Relaxed surfaces of VMn3P4 (Pm)

Miller indices refer to the conventional cell with roughly a = 5.3 Å, b = 3.1 Å, c = 5.9 Å, beta = 90.2°. A slab's termination, or an adsorbate's site, needn't be the most stable one. Unless it was free, the lattice is the bulk crystal's, which may come from another functional.

A (10-1) slab (18 Mn, 24 P and 6 V atoms), relaxed in RPBE with the first 24 atoms held:
48
Lattice="3.2041 0 0 0 15.9244 0 0 0 25.5181" pbc="T T F"
P 1.602 3.937 6.014
P 1.602 11.899 6.014
P 1.602 0.518 6.434
P 1.602 8.48 6.434
Mn 0 2.331 6.675
Mn 0 10.293 6.675
Mn 1.602 6.174 6.8
Mn 1.602 14.136 6.8
V 0 -0.001 8.178
V 0 7.961 8.178
Mn 1.602 3.961 8.324
Mn 1.602 11.923 8.324
P 0 5.634 8.499
P 0 13.596 8.499
P 0 2.327 9.043
P 0 10.289 9.043
P 1.602 0.376 10.003
P 1.602 8.338 10.003
P 1.602 4.988 10.461
P 1.602 12.951 10.461
Mn 1.602 2.7 10.738
Mn 0 6.677 10.68
Mn 1.602 10.663 10.738
Mn 0 14.639 10.68
V 0 4.464 12.22
V 0 12.426 12.22
Mn 1.602 0.433 12.286
Mn 1.602 8.395 12.286
P 0 2.117 12.411
P 0 10.079 12.411
P 0 6.79 13.012
P 0 14.752 13.012
P 1.602 4.836 13.97
P 1.602 12.799 13.97
P 1.602 1.458 14.455
P 1.602 9.42 14.455
Mn 0 3.175 14.595
Mn 0 11.137 14.595
Mn 1.602 7.129 14.768
Mn 1.602 15.091 14.768
V 0 0.975 16.195
V 0 8.938 16.195
Mn 1.602 4.836 16.262
Mn 1.602 12.799 16.262
P 0 6.606 16.487
P 0 14.569 16.487
P 0 3.239 16.934
P 0 11.201 16.934

A (10-1) slab (18 Mn, 24 P and 6 V atoms), relaxed in RPBE with the first 24 atoms held:
48
Lattice="3.2041 0 0 0 15.9244 0 0 0 25.5181" pbc="T T F"
P 0 3.241 6.077
P 0 11.203 6.077
P 0 6.608 6.531
P 0 14.57 6.531
V 0 0.977 6.817
Mn 1.602 4.838 6.752
V 0 8.94 6.817
Mn 1.602 12.8 6.752
Mn 1.602 7.127 8.253
Mn 1.602 15.09 8.253
Mn 0 3.175 8.415
Mn 0 11.137 8.415
P 1.602 1.458 8.558
P 1.602 9.42 8.558
P 1.602 4.831 9.043
P 1.602 12.793 9.043
P 0 6.782 10.003
P 0 14.744 10.003
P 0 2.122 10.59
P 0 10.085 10.59
Mn 1.602 0.446 10.738
Mn 1.602 8.408 10.738
V 0 4.459 10.805
V 0 12.421 10.805
Mn 1.602 2.697 12.291
Mn 0 6.695 12.324
Mn 1.602 10.659 12.291
Mn 0 14.657 12.324
P 1.602 5 12.542
P 1.602 12.962 12.542
P 1.602 0.375 13.029
P 1.602 8.337 13.029
P 0 2.362 13.995
P 0 10.324 13.995
P 0 5.656 14.516
P 0 13.618 14.516
Mn 1.602 3.985 14.698
Mn 1.602 11.947 14.698
V 0 0.017 14.851
V 0 7.979 14.851
Mn 1.602 6.194 16.221
Mn 1.602 14.156 16.221
Mn 0 2.351 16.356
Mn 0 10.313 16.356
P 1.602 0.537 16.597
P 1.602 8.499 16.597
P 1.602 3.959 17.01
P 1.602 11.921 17.01

A (10-1) slab with H added as an adsorbate (1 H, 36 Mn, 48 P and 12 V atoms, net moment 0.6 μB), relaxed in RPBE with the first 48 atoms held:
97
Lattice="6.4081 0 0 0 15.9244 0 0 0 25.5181" pbc="T T F"
P 1.602 3.937 6.014
P 4.806 3.937 6.014
P 1.602 11.899 6.014
P 4.806 11.899 6.014
P 1.602 0.518 6.434
P 4.806 0.518 6.434
P 1.602 8.48 6.434
P 4.806 8.48 6.434
Mn 0 2.331 6.675
Mn 3.204 2.331 6.675
Mn 0 10.293 6.675
Mn 3.204 10.293 6.675
Mn 1.602 6.174 6.8
Mn 4.806 6.174 6.8
Mn 1.602 14.136 6.8
Mn 4.806 14.136 6.8
V 0 -0.001 8.178
V 3.204 -0.001 8.178
V 0 7.961 8.178
V 3.204 7.961 8.178
Mn 1.602 3.961 8.324
Mn 4.806 3.961 8.324
Mn 1.602 11.923 8.324
Mn 4.806 11.923 8.324
P 0 5.634 8.499
P 3.204 5.634 8.499
P 0 13.596 8.499
P 3.204 13.596 8.499
P 0 2.327 9.043
P 3.204 2.327 9.043
P 0 10.289 9.043
P 3.204 10.289 9.043
P 1.602 0.376 10.003
P 4.806 0.376 10.003
P 1.602 8.338 10.003
P 4.806 8.338 10.003
P 1.602 4.988 10.461
P 4.806 4.988 10.461
P 1.602 12.951 10.461
P 4.806 12.951 10.461
Mn 1.602 2.7 10.738
Mn 4.806 2.7 10.738
Mn 0 6.677 10.68
Mn 3.204 6.677 10.68
Mn 1.602 10.663 10.738
Mn 4.806 10.663 10.738
Mn 0 14.639 10.68
Mn 3.204 14.639 10.68
V 3.208 4.462 12.219
V 6.404 4.462 12.219
V 0 12.423 12.219
V 3.204 12.423 12.219
Mn 1.602 0.433 12.286
Mn 4.806 0.432 12.286
Mn 1.602 8.396 12.281
Mn 4.806 8.395 12.293
P -0.001 2.115 12.411
P 3.205 2.115 12.411
P 3.206 10.077 12.416
P 6.406 10.077 12.416
P 3.211 6.788 13.011
P 6.402 6.788 13.011
P 0 14.75 13.01
P 3.204 14.75 13.01
P 1.602 4.825 13.963
P 4.806 4.846 13.968
P 1.602 12.792 13.965
P 4.806 12.79 13.968
P 1.602 9.418 14.432
P 1.602 1.458 14.458
P 4.806 1.456 14.457
P 4.806 9.421 14.475
Mn 3.208 3.174 14.593
Mn 6.404 3.174 14.593
Mn 0.002 11.127 14.604
Mn 3.202 11.127 14.604
Mn 1.602 7.116 14.738
Mn 4.806 7.157 14.799
Mn 1.602 15.09 14.766
Mn 4.806 15.091 14.762
V 0 0.978 16.199
V 3.204 0.978 16.199
Mn 1.602 4.829 16.248
V 0.098 8.94 16.242
V 3.106 8.94 16.242
Mn 4.806 4.841 16.258
Mn 1.602 12.801 16.254
Mn 4.806 12.814 16.254
P 0.012 6.598 16.462
P 3.192 6.598 16.462
P -0.001 14.571 16.486
P 3.205 14.571 16.486
P 3.207 3.244 16.93
P 6.405 3.244 16.93
P 3.215 11.235 16.931
P 6.397 11.235 16.931
H 1.602 8.926 17.256

A (10-1) slab with Cl added as an adsorbate (1 Cl, 36 Mn, 48 P and 12 V atoms, net moment 1.1 μB), relaxed in RPBE with the first 48 atoms held:
97
Lattice="6.4081 0 0 0 15.9244 0 0 0 25.5181" pbc="T T F"
P 1.602 3.937 6.014
P 4.806 3.937 6.014
P 1.602 11.899 6.014
P 4.806 11.899 6.014
P 1.602 0.518 6.434
P 4.806 0.518 6.434
P 1.602 8.48 6.434
P 4.806 8.48 6.434
Mn 0 2.331 6.675
Mn 3.204 2.331 6.675
Mn 0 10.293 6.675
Mn 3.204 10.293 6.675
Mn 1.602 6.174 6.8
Mn 4.806 6.174 6.8
Mn 1.602 14.136 6.8
Mn 4.806 14.136 6.8
V 0 -0.001 8.178
V 3.204 -0.001 8.178
V 0 7.961 8.178
V 3.204 7.961 8.178
Mn 1.602 3.961 8.324
Mn 4.806 3.961 8.324
Mn 1.602 11.923 8.324
Mn 4.806 11.923 8.324
P 0 5.634 8.499
P 3.204 5.634 8.499
P 0 13.596 8.499
P 3.204 13.596 8.499
P 0 2.327 9.043
P 3.204 2.327 9.043
P 0 10.289 9.043
P 3.204 10.289 9.043
P 1.602 0.376 10.003
P 4.806 0.376 10.003
P 1.602 8.338 10.003
P 4.806 8.338 10.003
P 1.602 4.988 10.461
P 4.806 4.988 10.461
P 1.602 12.951 10.461
P 4.806 12.951 10.461
Mn 1.602 2.7 10.738
Mn 4.806 2.7 10.738
Mn 0 6.677 10.68
Mn 3.204 6.677 10.68
Mn 1.602 10.663 10.738
Mn 4.806 10.663 10.738
Mn 0 14.639 10.68
Mn 3.204 14.639 10.68
V 0.005 4.461 12.218
V 3.199 4.461 12.218
V 3.205 12.426 12.217
V 6.407 12.426 12.217
Mn 1.602 0.441 12.29
Mn 4.806 0.441 12.289
Mn 1.602 8.396 12.285
Mn 4.806 8.397 12.284
P 3.206 2.117 12.437
P 6.407 2.117 12.437
P 0 10.079 12.41
P 3.204 10.079 12.41
P 3.205 6.789 13.007
P 6.407 6.789 13.007
P 3.209 14.753 13.006
P 6.403 14.753 13.006
P 1.602 4.831 13.965
P 4.806 4.832 13.953
P 1.602 12.79 13.959
P 4.806 12.801 13.958
P 1.602 1.458 14.502
P 4.806 1.461 14.546
P 1.602 9.424 14.455
P 4.806 9.425 14.454
Mn 0 3.167 14.612
Mn 3.204 3.167 14.612
Mn 3.205 11.137 14.588
Mn 6.407 11.137 14.588
Mn 1.602 15.081 14.743
Mn 1.602 7.134 14.757
Mn 4.806 7.139 14.753
Mn 4.806 15.128 14.776
Mn 4.806 4.9 16.209
V 0.003 8.948 16.196
V 3.202 8.948 16.196
Mn 1.602 12.792 16.249
Mn 4.806 12.78 16.236
V 0.128 0.981 16.337
V 3.076 0.981 16.337
Mn 1.602 4.837 16.259
P 3.221 14.541 16.37
P 6.391 14.541 16.37
P 0 6.621 16.478
P 3.204 6.621 16.478
P 3.286 3.323 16.908
P 6.326 3.323 16.908
P -0.001 11.208 16.931
P 3.205 11.208 16.931
Cl 1.602 0.779 18.225

A (10-1) slab (36 Mn, 48 P and 12 V atoms), relaxed in RPBE with the first 48 atoms held:
96
Lattice="6.4081 0 0 0 15.9244 0 0 0 25.5181" pbc="T T F"
P 1.602 3.937 6.014
P 4.806 3.937 6.014
P 1.602 11.899 6.014
P 4.806 11.899 6.014
P 1.602 0.518 6.434
P 4.806 0.518 6.434
P 1.602 8.48 6.434
P 4.806 8.48 6.434
Mn 0 2.331 6.675
Mn 3.204 2.331 6.675
Mn 0 10.293 6.675
Mn 3.204 10.293 6.675
Mn 1.602 6.174 6.8
Mn 4.806 6.174 6.8
Mn 1.602 14.136 6.8
Mn 4.806 14.136 6.8
V 0 -0.001 8.178
V 3.204 -0.001 8.178
V 0 7.961 8.178
V 3.204 7.961 8.178
Mn 1.602 3.961 8.324
Mn 4.806 3.961 8.324
Mn 1.602 11.923 8.324
Mn 4.806 11.923 8.324
P 0 5.634 8.499
P 3.204 5.634 8.499
P 0 13.596 8.499
P 3.204 13.596 8.499
P 0 2.327 9.043
P 3.204 2.327 9.043
P 0 10.289 9.043
P 3.204 10.289 9.043
P 1.602 0.376 10.003
P 4.806 0.376 10.003
P 1.602 8.338 10.003
P 4.806 8.338 10.003
P 1.602 4.988 10.461
P 4.806 4.988 10.461
P 1.602 12.951 10.461
P 4.806 12.951 10.461
Mn 1.602 2.7 10.738
Mn 4.806 2.7 10.738
Mn 0 6.677 10.68
Mn 3.204 6.677 10.68
Mn 1.602 10.663 10.738
Mn 4.806 10.663 10.738
Mn 0 14.639 10.68
Mn 3.204 14.639 10.68
V 0 4.462 12.22
V 3.204 4.462 12.22
V 0 12.425 12.22
V 3.204 12.425 12.22
Mn 1.602 0.432 12.286
Mn 4.806 0.433 12.286
Mn 1.602 8.394 12.286
Mn 4.806 8.395 12.286
P 0 2.115 12.411
P 3.204 2.115 12.411
P 0 10.078 12.411
P 3.204 10.078 12.411
P 0 6.789 13.011
P 3.204 6.789 13.011
P 0 14.751 13.011
P 3.204 14.751 13.011
P 1.602 4.835 13.97
P 4.806 4.833 13.969
P 1.602 12.797 13.969
P 4.806 12.797 13.969
P 1.602 1.457 14.453
P 4.806 1.457 14.454
P 1.602 9.419 14.455
P 4.806 9.419 14.456
Mn 0.001 3.173 14.594
Mn 3.203 3.173 14.594
Mn 0.001 11.135 14.594
Mn 3.204 11.135 14.594
Mn 1.602 7.128 14.768
Mn 4.806 7.127 14.767
Mn 1.602 15.091 14.768
Mn 4.806 15.09 14.767
V 0.001 0.976 16.196
V 3.203 0.976 16.196
V 0 8.938 16.197
V 3.204 8.938 16.197
Mn 1.602 4.835 16.262
Mn 4.806 4.835 16.26
Mn 1.602 12.797 16.261
Mn 4.806 12.797 16.261
P 0 6.605 16.485
P 3.205 6.605 16.485
P 0 14.567 16.485
P 3.204 14.567 16.485
P 0 3.239 16.934
P 3.204 3.239 16.934
P 0 11.201 16.934
P 3.204 11.201 16.934
